Relaxed crystal structures

Hf4Sn2C3 (P-3m1), relaxed in r2SCAN:
{"group": "P-3m1", "cell": {"a": 3.327, "c": 15.058}, "sites": [["C", "1a", 0, 0, 0], ["Hf", "2d", "1/3", "2/3", 0.085], ["C", "2d", "2/3", "1/3", 0.1802], ["Hf", "2c", 0, 0, 0.256], ["Sn", "2d", "1/3", "2/3", 0.4151]]}

CaHf6C5Bi2 (R-3m), relaxed in r2SCAN:
{"group": "R-3m", "cell": {"a": 3.36, "c": 70.408}, "sites": [["C", "3a", 0, 0, 0], ["Hf", "6c", 0, 0, 0.3519], ["C", "6c", 0, 0, 0.7044], ["Hf", "6c", 0, 0, 0.0554], ["C", "6c", 0, 0, 0.4095], ["Hf", "6c", 0, 0, 0.7586], ["Bi", "6c", 0, 0, 0.1266], ["Ca", "3b", 0, 0, 0.5]]}

Hf6C5Bi2 (R-3m), no spin, relaxed in r2SCAN:
{"group": "R-3m", "cell": {"a": 3.323, "c": 66.301}, "sites": [["C", "3a", 0, 0, 0], ["Hf", "6c", 0, 0, 0.3532], ["C", "6c", 0, 0, 0.707], ["Hf", "6c", 0, 0, 0.0593], ["C", "6c", 0, 0, 0.4145], ["Hf", "6c", 0, 0, 0.7651], ["Bi", "6c", 0, 0, 0.1361]]}

Ca2Zr3Ta4C8 (P-3m1), relaxed in r2SCAN:
{"group": "P-3m1", "cell": {"a": 3.251, "c": 25.01}, "sites": [["Zr", "1a", 0, 0, 0], ["C", "2d", "1/3", "2/3", 0.056], ["Ta", "2d", "2/3", "1/3", 0.1055], ["C", "2c", 0, 0, 0.1554], ["Zr", "2d", "1/3", "2/3", 0.2118], ["C", "2d", "2/3", "1/3", 0.2669], ["Ta", "2c", 0, 0, 0.3182], ["C", "2d", "1/3", "2/3", 0.3654], ["Ca", "2d", "2/3", "1/3", 0.4272]]}

Y3ReC6 (P63/m), relaxed in r2SCAN:
{"group": "P6_3/m", "cell": {"a": 8.74, "c": 4.933}, "sites": [["Y", "6h", 0.3777, 0.0585, 0.25], ["Re", "2c", "1/3", "2/3", 0.25], ["C", "6h", 0.3161, 0.4407, 0.25], ["C", "6h", 0.3085, 0.2866, 0.25]]}

Y2WC2 (C2/c), relaxed in r2SCAN:
{"group": "C2/c", "cell": {"a": 5.752, "b": 10.562, "c": 5.695, "beta": 106.38}, "sites": [["Y", "4e", 0, 0.0851, 0.25], ["Y", "4e", 0, 0.7623, 0.25], ["W", "4e", 0, 0.4575, 0.25], ["C", "8f", 0.2135, 0.4226, 0.9995]]}

NaHf6TaC6Bi2 (P-3m1), relaxed in r2SCAN:
{"group": "P-3m1", "cell": {"a": 3.321, "c": 25.603}, "sites": [["Ta", "1a", 0, 0, 0], ["C", "2d", "1/3", "2/3", 0.048], ["Hf", "2d", "2/3", "1/3", 0.1012], ["C", "2c", 0, 0, 0.1526], ["Hf", "2d", "1/3", "2/3", 0.2028], ["C", "2d", "2/3", "1/3", 0.2588], ["Hf", "2c", 0, 0, 0.3032], ["Bi", "2d", "1/3", "2/3", 0.398], ["Na", "1b", 0, 0, 0.5]]}

Yb2Zr4Nb4C9 (R-3m), relaxed in r2SCAN:
{"group": "R-3m", "cell": {"a": 3.264, "c": 82.198}, "sites": [["C", "3a", 0, 0, 0], ["Zr", "6c", 0, 0, 0.3499], ["C", "6c", 0, 0, 0.7003], ["Nb", "6c", 0, 0, 0.0489], ["C", "6c", 0, 0, 0.3976], ["Zr", "6c", 0, 0, 0.7479], ["C", "6c", 0, 0, 0.0979], ["Nb", "6c", 0, 0, 0.4466], ["C", "6c", 0, 0, 0.7953], ["Yb", "6c", 0, 0, 0.1459]]}
